Relaxed structures from a DFT study of these cases:
- B on Si's site with added H near the interface of SiO2 on Si(001)
- B on Si's site near the interface of SiO2 on Si(001)

They can include metastable forms and reference structures, such as a clean host or a free molecule. Learned potentials proposed many of the starting structures, and made any amorphous part.

A periodic cell (BH7O86Si165, charge -2), relaxed in r2SCAN:
259
Lattice="12.1738 0 0 0 12.1738 0 -0.3008 0.1299 29.8115" pbc="T T T"
O 5.975 6.077 0.095
Si 9.357 11.256 0.123
O 3.808 1.401 0.199
Si 2.457 8.954 0.41
Si 2.261 0.93 0.549
O 10.419 10.098 0.482
Si 4.487 5.561 0.645
Si 11.727 7.683 0.639
Si 7.114 10.576 0.641
Si 5.285 1.931 0.701
Si 11.908 3.914 0.739
Si 7.461 6.622 0.682
Si 9.559 3.292 0.894
O 9.879 0.323 1.003
Si 2.322 10.989 1.685
Si 3.519 7.348 1.829
Si 6.112 0.093 1.932
Si 7.205 8.597 1.94
Si 10.911 9.438 1.931
Si 1.119 2.442 1.956
Si 8.417 4.972 2.044
Si 12.106 5.875 1.988
Si 4.823 3.746 2.075
Si 9.663 1.407 2.221
Si 5.327 8.017 3.248
Si 0.515 10.424 3.171
Si 4.171 11.571 3.153
Si 2.921 3.15 3.322
Si 1.764 6.653 3.265
Si 9.043 9.102 3.34
Si 7.809 0.701 3.439
Si 6.645 4.295 3.419
Si 10.253 5.561 3.395
Si 11.58 1.794 3.455
Si 3.549 1.233 4.572
Si 1.129 8.559 4.554
Si 4.753 9.814 4.638
Si 10.878 3.688 4.707
Si 2.366 4.928 4.732
Si 5.996 6.19 4.654
Si 8.443 10.974 4.678
Si -0.045 12.121 4.73
Si 7.209 2.492 4.797
Si 9.656 7.351 4.769
Si 1.783 0.623 6.028
Si 5.337 1.846 6.032
Si 11.526 7.98 6.032
Si 2.935 9.164 5.988
Si 6.594 10.376 6.021
Si 9.063 3.086 6.097
Si 0.525 4.316 6.062
Si 4.203 5.54 6.052
Si 7.804 6.744 6.073
Si 10.265 11.572 6.059
Si 5.99 0.032 7.387
Si 9.68 1.247 7.42
Si 1.153 2.467 7.383
Si 4.78 3.689 7.393
Si 8.426 4.914 7.441
Si -0.067 6.147 7.407
Si 3.571 7.363 7.393
Si 7.201 8.569 7.418
Si 10.883 9.768 7.428
Si 2.365 10.98 7.386
Si 7.828 0.647 8.746
Si 11.507 1.886 8.771
Si 2.965 3.093 8.758
Si 6.589 4.29 8.788
Si 10.275 5.531 8.767
Si 1.757 6.737 8.763
Si 5.393 7.941 8.787
Si 9.04 9.153 8.775
Si 0.538 10.409 8.763
Si 4.177 11.583 8.755
Si -0.059 0.068 10.13
Si 3.578 1.26 10.105
Si 7.244 2.467 10.127
Si 10.929 3.728 10.148
Si 2.381 4.908 10.137
Si 9.634 7.32 10.14
Si 1.125 8.569 10.099
Si 4.781 9.77 10.128
Si 8.44 11.002 10.111
Si 5.961 6.103 10.185
Si 1.764 0.683 11.495
Si 5.409 1.848 11.464
Si 9.079 3.111 11.473
Si 0.585 4.359 11.534
Si 7.82 6.678 11.519
Si 11.479 7.928 11.454
Si 2.955 9.121 11.46
Si 6.614 10.385 11.469
Si 10.267 11.635 11.461
Si 4.129 5.534 11.592
Si 9.7 1.308 12.83
Si 7.144 8.525 12.804
Si 10.834 9.773 12.762
Si 2.334 10.962 12.755
Si 6.017 12.211 12.836
Si 1.22 2.519 12.893
Si 4.825 3.644 12.855
Si 8.499 4.873 12.931
Si 0.114 6.244 12.883
Si 3.331 7.34 12.948
B 1.634 6.946 14.029
Si 8.977 9.183 14.107
Si 0.51 10.332 14.091
Si 4.171 11.475 14.12
Si 7.857 0.734 14.178
Si 11.527 1.924 14.207
Si 10.442 5.55 14.164
Si 5.298 7.923 14.161
Si 3.115 2.911 14.301
Si 6.617 4.217 14.279
H 1.981 5.966 14.768
Si 1.124 8.426 15.347
Si 9.738 7.401 15.42
Si 8.397 11.044 15.449
Si -0.079 12.174 15.407
Si 6.003 6.147 15.488
Si 3.619 1.011 15.615
Si 10.99 3.745 15.621
Si 4.802 9.73 15.563
Si 7.191 2.388 15.756
Si 2.738 4.494 15.908
Si 7.972 6.584 16.64
Si 2.813 9.256 16.733
Si 10.335 11.394 16.708
Si 11.37 8.422 16.773
Si 6.461 10.909 16.78
Si 1.794 12.202 16.805
Si 8.951 3.563 16.874
Si 5.559 1.034 16.992
Si 0.754 4.199 16.994
Si 4.485 5.443 17.128
O 8.351 5.07 17.151
O 10.87 9.921 17.187
O 2.262 10.704 17.278
O 0.54 5.688 17.636
H 5.258 4.449 17.941
O 7.838 7.596 17.925
H 10.083 12.222 17.921
O 3.057 8.318 18.088
O 1.336 0.661 18.244
O 6.911 10.151 18.191
O 0.845 3.232 18.327
O 11.463 7.799 18.295
O 9.298 3.105 18.422
Si 4.162 7.255 18.63
Si 11.812 6.322 18.803
Si 7.024 8.66 18.812
O 10.466 5.458 19.007
O 5.521 8.09 18.982
Si 1.561 2.007 19.087
Si 4.595 1.355 19.179
O 3.173 2.188 19.264
Si 9.736 4.145 19.589
O 4.331 12.026 19.801
O 3.726 6.712 20.137
O 5.601 2.142 20.195
O 0.481 6.367 20.17
O 7.821 8.79 20.22
O 8.458 4.646 20.431
O 0.799 1.851 20.519
O 10.788 3.385 20.527
H 2.143 10.99 20.585
O 6.101 5.728 20.789
Si 3.472 11.386 21.037
O 7.987 1.448 21.064
H 2.439 7.964 21.125
O 8.709 11.126 21.144
O 10.576 0.844 21.168
Si 11.546 2.152 21.209
Si 4.724 6.352 21.374
Si 6.546 2.032 21.495
Si 7.307 4.926 21.502
Si 8.118 9.673 21.535
Si 9.09 0.426 21.656
Si 0.57 6.941 21.663
O 4.224 10.097 21.673
O 1.773 8.008 21.822
O 6.756 3.52 22.1
O 11.355 7.662 22.055
O 3.351 0.339 22.203
O 5.074 7.689 22.207
O 4.032 5.23 22.312
O 6.732 9.806 22.347
O 9.201 9.008 22.517
O 5.864 1.087 22.637
O 0.765 5.658 22.637
Si 5.237 9.25 22.587
O 11.782 2.612 22.748
O 7.801 5.836 22.755
Si 4.336 1.132 23.2
O 3.89 2.68 23.173
O 9.98 4.552 23.208
Si 10.409 8.227 23.218
O 8.998 0.537 23.275
Si 3.885 4.231 23.572
Si 11.007 3.49 23.861
Si 8.97 5.64 23.856
O 9.771 7.019 24.102
Si 1.074 5.299 24.171
O 11.287 9.151 24.227
O 4.965 9.423 24.187
O 2.467 4.514 24.281
O 11.277 0.223 24.465
Si 9.829 0.928 24.595
O 4.24 0.448 24.675
O -0.081 4.305 24.742
O 5.049 4.503 24.675
O 10.093 2.513 24.767
O 1.127 6.663 25.021
O 1.685 11.992 24.955
O 4.795 7.045 25.127
O 8.39 5.112 25.262
Si 5.422 8.501 25.443
O 7.05 8.493 25.594
Si 0.21 12.155 25.605
Si 3.078 12.272 25.749
Si 11.171 9.375 25.836
O 9.048 0.437 25.898
Si 4.943 5.612 25.853
O 9.577 9.424 26.09
O -0.249 10.747 26.304
Si 1.111 7.371 26.472
O 2.253 8.519 26.49
O 0.309 1.316 26.561
O 11.856 8.13 26.634
Si 8.06 9.26 26.616
O 2.902 1.39 26.72
Si 7.748 5.072 26.739
O 6.279 5.746 26.739
O 3.302 10.999 26.714
O 3.673 5.242 26.76
O 7.442 10.747 26.811
O 4.808 8.968 26.872
O 7.448 3.549 27.173
Si 8.263 12.09 27.189
Si 3.313 9.475 27.251
Si 1.554 1.923 27.458
O 1.751 3.545 27.608
O 1.382 6.201 27.579
O 7.256 1.036 27.752
Si 2.477 5.003 27.812
O 8.728 5.873 27.755
O 8.158 8.461 28.012
Si 7.273 2.518 28.402
O 9.311 11.723 28.36
Si 8.732 7.149 28.797
O 3.007 9.383 28.836
O 1.269 1.205 28.88
H -0.166 4.282 29.139
O 5.877 2.616 29.23
H 6.037 10.495 29.201
O 8.55 2.803 29.34
O 3.162 5.162 29.269
O 10.264 7.429 29.315
O 0.663 8.46 29.802

A periodic cell (BH7O86Si165, charge -1, net moment 1 μB), relaxed in r2SCAN:
259
Lattice="12.1738 0 0 0 12.1738 0 -0.3008 0.1299 29.8115" pbc="T T T"
O 0.959 8.333 -0.001
O 5.959 6.073 0.097
Si 9.341 11.258 0.103
O 3.795 1.394 0.205
Si 2.452 8.96 0.407
Si 2.243 0.931 0.535
O 10.395 10.092 0.467
Si 4.473 5.556 0.644
Si 11.72 7.685 0.636
Si 7.096 10.572 0.62
Si 5.274 1.924 0.696
Si 11.889 3.912 0.73
Si 7.447 6.62 0.672
Si 9.542 3.285 0.892
O 9.859 0.308 1.012
Si 2.301 10.989 1.68
Si 3.501 7.343 1.824
Si 6.092 0.08 1.922
Si 1.092 2.434 1.948
Si 7.184 8.593 1.927
Si 10.886 9.44 1.917
Si 8.39 4.963 2.033
Si 12.082 5.871 1.983
Si 4.803 3.736 2.07
Si 9.639 1.397 2.22
Si 4.15 11.562 3.147
Si 5.306 8.01 3.24
Si 0.49 10.421 3.161
Si 2.896 3.14 3.314
Si 1.744 6.64 3.259
Si 9.019 9.094 3.327
Si 7.78 0.688 3.434
Si 6.62 4.282 3.414
Si 10.223 5.551 3.385
Si 11.556 1.783 3.451
Si 1.093 8.547 4.539
Si 3.517 1.219 4.564
Si 5.963 6.176 4.643
Si 4.723 9.801 4.628
Si 10.843 3.675 4.699
Si 2.334 4.915 4.723
Si 8.414 10.96 4.671
Si 12.095 12.107 4.724
Si 7.173 2.475 4.793
Si 9.619 7.337 4.755
Si 1.748 0.605 6.019
Si 5.299 1.826 6.028
Si 0.488 4.303 6.05
Si 4.17 5.525 6.041
Si 11.487 7.962 6.014
Si 2.898 9.15 5.97
Si 6.564 10.362 6.012
Si 9.027 3.068 6.088
Si 7.768 6.732 6.061
Si 10.23 11.555 6.051
Si 9.634 1.225 7.409
Si 1.105 2.449 7.371
Si 4.737 3.67 7.384
Si 8.384 4.899 7.422
Si 12.062 6.131 7.395
Si 3.526 7.347 7.38
Si 7.165 8.551 7.414
Si 10.836 9.743 7.412
Si 2.32 10.957 7.379
Si 5.947 12.18 7.386
Si 7.784 0.621 8.741
Si 2.916 3.07 8.742
Si 0.487 10.374 8.743
Si 11.457 1.863 8.756
Si 6.549 4.27 8.77
Si 10.226 5.519 8.751
Si 1.713 6.719 8.754
Si 5.346 7.928 8.772
Si 9.003 9.131 8.776
Si 4.132 11.548 8.757
Si 3.52 1.228 10.084
Si 7.192 2.448 10.11
Si 10.866 3.708 10.124
Si 2.327 4.886 10.117
Si 9.595 7.296 10.145
Si 1.073 8.543 10.097
Si 4.723 9.735 10.139
Si 8.384 10.974 10.113
Si 12.048 12.202 10.094
Si 5.916 6.086 10.153
Si 1.693 0.623 11.449
Si 5.352 1.83 11.439
Si 9.02 3.1 11.462
Si 0.525 4.318 11.504
Si 7.76 6.666 11.504
Si 11.443 7.891 11.469
Si 2.894 9.079 11.476
Si 6.553 10.362 11.478
Si 10.216 11.608 11.452
Si 4.09 5.51 11.556
Si 9.647 1.29 12.807
Si 1.14 2.454 12.831
Si 4.757 3.622 12.833
Si 7.084 8.497 12.813
Si 10.789 9.745 12.756
Si 2.281 10.937 12.755
Si 5.952 12.209 12.828
Si 8.416 4.865 12.915
Si 0.073 6.17 12.905
Si 3.277 7.269 12.962
B 1.644 6.723 14.114
Si 8.929 9.166 14.097
Si 0.475 10.253 14.092
Si 4.089 11.55 14.128
Si 7.801 0.737 14.15
Si 11.471 1.893 14.188
Si 2.961 3.022 14.227
Si 10.353 5.524 14.152
Si 5.22 7.919 14.172
Si 6.53 4.209 14.274
Si 2.166 5.023 15.143
Si 9.683 7.39 15.427
Si 1.114 8.315 15.367
Si 8.352 11.046 15.411
Si -0.121 12.133 15.384
Si 5.892 6.123 15.51
Si 4.743 9.771 15.546
Si 3.52 1.104 15.625
Si 10.879 3.713 15.606
Si 7.116 2.383 15.739
Si 7.887 6.602 16.632
Si 2.784 9.24 16.737
Si 10.288 11.377 16.684
Si 0.693 4.323 16.787
Si 11.338 8.397 16.773
Si 6.428 10.926 16.75
Si 1.733 12.196 16.801
Si 8.857 3.562 16.861
Si 5.497 1.037 16.967
O 8.285 5.083 17.106
O 10.828 9.901 17.141
O 2.196 10.687 17.237
H 3.639 4.598 17.441
Si 4.797 5.525 17.495
O 0.473 5.677 17.659
O 1.169 3.214 17.9
O 7.685 7.593 17.926
H 10.038 12.2 17.899
O 3.075 8.339 18.103
O 6.945 10.206 18.154
O 1.304 0.646 18.253
H 5.847 4.82 18.282
O 11.44 7.818 18.306
O 9.201 3.135 18.415
Si 11.738 6.326 18.811
Si 4.219 7.398 18.773
Si 7.03 8.743 18.844
Si 1.601 2.067 18.944
O 10.353 5.514 18.944
Si 4.613 1.338 19.18
O 3.198 2.17 19.234
O 5.503 8.318 19.172
Si 9.629 4.211 19.556
O 4.352 12.018 19.814
O 5.624 2.143 20.17
O 0.383 6.324 20.189
O 3.694 6.861 20.25
O 7.922 8.862 20.19
O 0.747 2.11 20.327
O 8.357 4.72 20.393
O 10.697 3.495 20.504
H 2.143 11.024 20.598
O 6.041 5.803 20.84
O 10.604 0.937 21.107
O 8.008 1.514 21.067
Si 11.529 2.281 21.127
H 2.392 7.966 21.132
O 8.756 11.19 21.112
Si 3.47 11.42 21.061
Si 6.551 2.063 21.488
Si 7.251 4.977 21.515
Si 4.695 6.438 21.469
Si 8.155 9.747 21.522
Si 9.13 0.492 21.624
Si 0.513 6.958 21.659
O 1.659 8.089 21.749
O 4.201 10.147 21.746
O 6.715 3.558 22.09
O 11.285 7.639 22.071
O 3.345 0.409 22.191
O 5.088 7.752 22.308
O 6.738 9.88 22.283
O 3.99 5.302 22.373
O 9.199 9.088 22.549
O 5.868 1.114 22.625
O 0.8 5.701 22.643
Si 5.264 9.325 22.624
O 11.798 2.709 22.671
O 7.773 5.865 22.768
O 9.042 0.565 23.244
Si 4.343 1.173 23.198
O 3.912 2.725 23.183
O 9.97 4.609 23.197
Si 10.38 8.255 23.24
Si 3.877 4.267 23.608
Si 11.013 3.541 23.82
Si 8.947 5.672 23.864
O 9.713 7.067 24.129
Si 1.08 5.33 24.18
O 11.296 9.156 24.236
O 5.041 9.507 24.231
O 2.455 4.517 24.321
O 11.308 0.248 24.442
Si 9.861 0.954 24.569
O 4.253 0.478 24.669
O 10.12 2.54 24.719
O -0.092 4.346 24.727
O 5.047 4.548 24.7
O 1.707 12.009 24.95
O 1.14 6.69 25.035
O 4.798 7.099 25.143
O 8.374 5.115 25.262
Si 5.452 8.542 25.47
O 7.078 8.495 25.622
Si 0.23 12.177 25.591
Si 3.097 0.12 25.748
Si 11.191 9.397 25.843
O 9.077 0.467 25.876
Si 4.942 5.664 25.869
O 9.6 9.446 26.113
O -0.233 10.775 26.296
O 0.32 1.34 26.543
Si 1.126 7.396 26.485
O 2.278 8.535 26.503
Si 8.083 9.282 26.629
O 2.914 1.409 26.723
Si 7.739 5.099 26.741
O 11.877 8.162 26.652
O 3.319 11.022 26.717
O 3.674 5.293 26.778
O 6.279 5.79 26.756
O 7.462 10.771 26.794
O 4.834 9.001 26.901
O 7.431 3.584 27.191
Si 8.28 12.119 27.162
Si 3.331 9.5 27.261
Si 1.559 1.944 27.445
O 1.75 3.565 27.599
O 1.378 6.225 27.595
O 7.26 1.058 27.717
O 8.73 5.901 27.746
Si 2.47 5.023 27.812
O 8.17 8.5 28.039
Si 7.266 2.526 28.394
O 9.311 11.753 28.353
Si 8.729 7.166 28.795
O 3.008 9.408 28.846
O 1.26 1.225 28.869
H -0.183 4.276 29.131
O 5.874 2.604 29.233
H 6.012 10.488 29.185
O 8.545 2.792 29.338
O 3.144 5.154 29.279
O 10.261 7.428 29.319

A periodic cell (BH7O86Si165, charge -1, net moment 1 μB), relaxed in r2SCAN:
259
Lattice="12.1738 0 0 0 12.1738 0 -0.3008 0.1299 29.8115" pbc="T T T"
O 0.969 8.332 0.005
O 5.976 6.074 0.106
Si 9.36 11.258 0.11
O 3.815 1.394 0.215
Si 2.466 8.953 0.41
Si 2.264 0.928 0.546
O 10.419 10.1 0.481
Si 4.488 5.555 0.648
Si 11.729 7.685 0.64
Si 7.116 10.572 0.632
Si 5.294 1.925 0.706
Si 11.909 3.913 0.742
Si 7.463 6.62 0.681
Si 9.561 3.29 0.903
O 9.873 0.318 1.008
Si 2.325 10.985 1.687
Si 3.519 7.343 1.831
Si 6.115 0.083 1.933
Si 7.205 8.594 1.938
Si 10.908 9.441 1.929
Si 1.115 2.437 1.957
Si 8.412 4.968 2.046
Si 12.1 5.875 1.991
Si 4.824 3.739 2.079
Si 9.66 1.399 2.226
Si 5.326 8.013 3.249
Si 0.515 10.422 3.172
Si 4.174 11.564 3.158
Si 2.918 3.144 3.324
Si 1.763 6.646 3.268
Si 9.041 9.1 3.34
Si 7.804 0.692 3.444
Si 6.641 4.286 3.424
Si 10.246 5.559 3.397
Si 11.578 1.786 3.459
Si 3.541 1.224 4.574
Si 1.121 8.553 4.553
Si 4.75 9.806 4.641
Si 10.869 3.683 4.707
Si 2.359 4.921 4.732
Si 5.989 6.183 4.654
Si 8.439 10.966 4.684
Si 12.122 12.114 4.734
Si 7.199 2.482 4.803
Si 9.648 7.348 4.77
Si 1.775 0.614 6.031
Si 5.324 1.833 6.037
Si 11.517 7.975 6.032
Si 2.926 9.159 5.985
Si 6.592 10.368 6.028
Si 9.055 3.079 6.096
Si 0.515 4.311 6.06
Si 4.195 5.534 6.05
Si 7.795 6.741 6.073
Si 10.258 11.564 6.063
Si 9.664 1.238 7.417
Si 1.136 2.46 7.383
Si 4.767 3.68 7.393
Si 8.414 4.911 7.434
Si 12.094 6.14 7.407
Si 3.557 7.357 7.393
Si 7.2 8.559 7.431
Si 10.872 9.759 7.432
Si 2.35 10.969 7.394
Si 5.972 12.189 7.398
Si 7.811 0.641 8.744
Si 11.487 1.875 8.767
Si 2.95 3.083 8.754
Si 6.578 4.286 8.78
Si 10.259 5.527 8.765
Si 1.745 6.731 8.768
Si 5.377 7.94 8.786
Si 9.042 9.14 8.793
Si 0.523 10.395 8.77
Si 4.16 11.56 8.775
Si -0.085 0.058 10.124
Si 3.555 1.247 10.104
Si 7.22 2.465 10.12
Si 10.898 3.715 10.139
Si 2.366 4.9 10.13
Si 1.111 8.556 10.114
Si 8.418 10.997 10.108
Si 5.949 6.101 10.169
Si 9.642 7.303 10.166
Si 4.755 9.746 10.155
Si 1.735 0.664 11.489
Si 5.385 1.856 11.46
Si 9.046 3.109 11.474
Si 0.564 4.327 11.511
Si 7.798 6.683 11.515
Si 11.494 7.893 11.498
Si 2.928 9.088 11.5
Si 6.595 10.392 11.473
Si 10.244 11.625 11.457
Si 4.123 5.528 11.576
Si 5.99 0.055 12.834
Si 9.668 1.296 12.82
Si 7.133 8.535 12.802
Si 10.815 9.758 12.758
Si 2.317 10.957 12.766
Si 1.189 2.5 12.883
Si 4.787 3.646 12.864
Si 8.448 4.878 12.924
Si 0.132 6.164 12.926
Si 3.318 7.281 12.996
Si 10.399 5.522 14.144
Si 8.967 9.181 14.114
Si 0.499 10.275 14.088
Si 4.125 11.584 14.127
Si 7.83 0.737 14.177
Si 11.494 1.904 14.19
B 1.694 6.688 14.168
Si 5.284 7.964 14.16
Si 3.012 3.083 14.31
Si 6.563 4.25 14.293
Si 1.104 8.305 15.331
Si 2.368 5.118 15.39
Si 9.729 7.381 15.412
Si -0.097 12.149 15.384
Si 5.938 6.188 15.517
Si 4.772 9.811 15.533
Si 8.378 11.046 15.456
Si 3.56 1.12 15.64
Si 10.906 3.719 15.609
Si 7.14 2.4 15.746
H 2.893 7.731 16.146
Si 7.938 6.6 16.645
Si 10.329 11.385 16.701
Si 0.708 4.312 16.825
Si 11.365 8.396 16.795
Si 2.891 9.225 16.798
Si 6.435 10.927 16.779
Si 1.764 12.192 16.787
Si 8.884 3.565 16.872
Si 4.137 5.684 16.94
Si 5.53 1.048 16.989
O 8.284 5.073 17.136
O 10.884 9.909 17.142
O 2.186 10.665 17.184
H 4.513 4.405 17.634
O 0.443 5.675 17.673
O 7.868 7.644 17.903
H 10.098 12.199 17.925
O 1.133 3.21 17.965
O 1.338 0.63 18.245
O 6.849 10.153 18.187
O 11.437 7.818 18.328
O 3.094 8.562 18.316
O 9.241 3.121 18.416
Si 4.112 7.337 18.68
Si 11.73 6.326 18.838
Si 7.025 8.667 18.816
Si 1.609 2.042 18.966
O 10.348 5.516 18.998
O 5.559 8.023 18.999
Si 4.622 1.342 19.192
O 3.206 2.172 19.244
Si 9.657 4.179 19.578
O 4.353 12.015 19.805
O 5.625 2.137 20.197
O 0.409 6.329 20.194
O 3.7 6.723 20.161
O 7.843 8.815 20.206
O 0.766 2.03 20.358
O 8.383 4.643 20.431
O 10.748 3.456 20.491
H 2.143 11.012 20.578
O 6.058 5.718 20.811
Si 3.474 11.392 21.04
O 10.597 0.895 21.11
O 8.007 1.476 21.074
Si 11.54 2.227 21.136
H 2.394 7.991 21.09
O 8.733 11.149 21.106
Si 4.698 6.365 21.4
Si 6.556 2.031 21.51
Si 7.261 4.925 21.53
Si 8.13 9.706 21.522
Si 9.123 0.446 21.626
Si 0.544 6.942 21.671
O 4.212 10.103 21.687
O 1.719 8.042 21.776
O 6.732 3.515 22.134
O 11.324 7.643 22.076
O 3.354 0.355 22.198
O 5.077 7.704 22.216
O 4.004 5.252 22.346
O 6.733 9.836 22.316
O 9.203 9.047 22.519
O 5.872 1.073 22.638
O 0.798 5.673 22.647
Si 5.247 9.267 22.588
O 11.794 2.662 22.68
O 7.776 5.838 22.77
O 9.044 0.514 23.247
Si 4.344 1.133 23.202
O 3.907 2.684 23.18
O 9.982 4.587 23.193
Si 10.39 8.241 23.231
Si 3.884 4.231 23.592
Si 11.013 3.51 23.819
Si 8.958 5.652 23.859
O 9.727 7.047 24.115
Si 1.084 5.298 24.181
O 11.286 9.153 24.235
O 4.995 9.439 24.192
O 2.466 4.496 24.31
O 11.308 0.233 24.457
Si 9.855 0.928 24.571
O 4.251 0.448 24.677
O 10.103 2.517 24.711
O -0.083 4.306 24.725
O 5.051 4.509 24.69
O 1.135 6.658 25.039
O 1.703 11.991 24.963
O 4.806 7.056 25.128
O 8.397 5.103 25.265
Si 5.439 8.509 25.447
O 7.066 8.494 25.605
Si 0.227 12.158 25.607
Si 11.182 9.38 25.844
Si 3.094 12.275 25.756
O 9.07 0.449 25.88
Si 4.95 5.625 25.859
O 9.591 9.428 26.112
O -0.24 10.755 26.307
Si 1.121 7.375 26.483
O 2.266 8.521 26.498
O 0.321 1.321 26.562
O 11.869 8.138 26.645
Si 8.071 9.268 26.623
O 2.917 1.394 26.727
Si 7.754 5.082 26.74
O 6.288 5.758 26.745
O 3.315 11.005 26.728
O 3.683 5.263 26.775
O 7.457 10.759 26.807
O 4.822 8.974 26.877
O 7.455 3.563 27.191
Si 8.283 12.102 27.172
Si 3.327 9.478 27.255
Si 1.565 1.929 27.455
O 1.758 3.551 27.61
O 1.388 6.21 27.598
O 7.275 1.045 27.743
Si 2.482 5.009 27.816
O 8.736 5.887 27.753
O 8.159 8.478 28.029
Si 7.285 2.52 28.405
O 9.324 11.735 28.355
Si 8.735 7.158 28.796
O 3.019 9.381 28.843
O 1.276 1.214 28.882
H -0.162 4.279 29.144
O 5.892 2.607 29.242
H 6.029 10.488 29.199
O 8.561 2.799 29.35
O 3.162 5.152 29.281
O 10.266 7.433 29.323
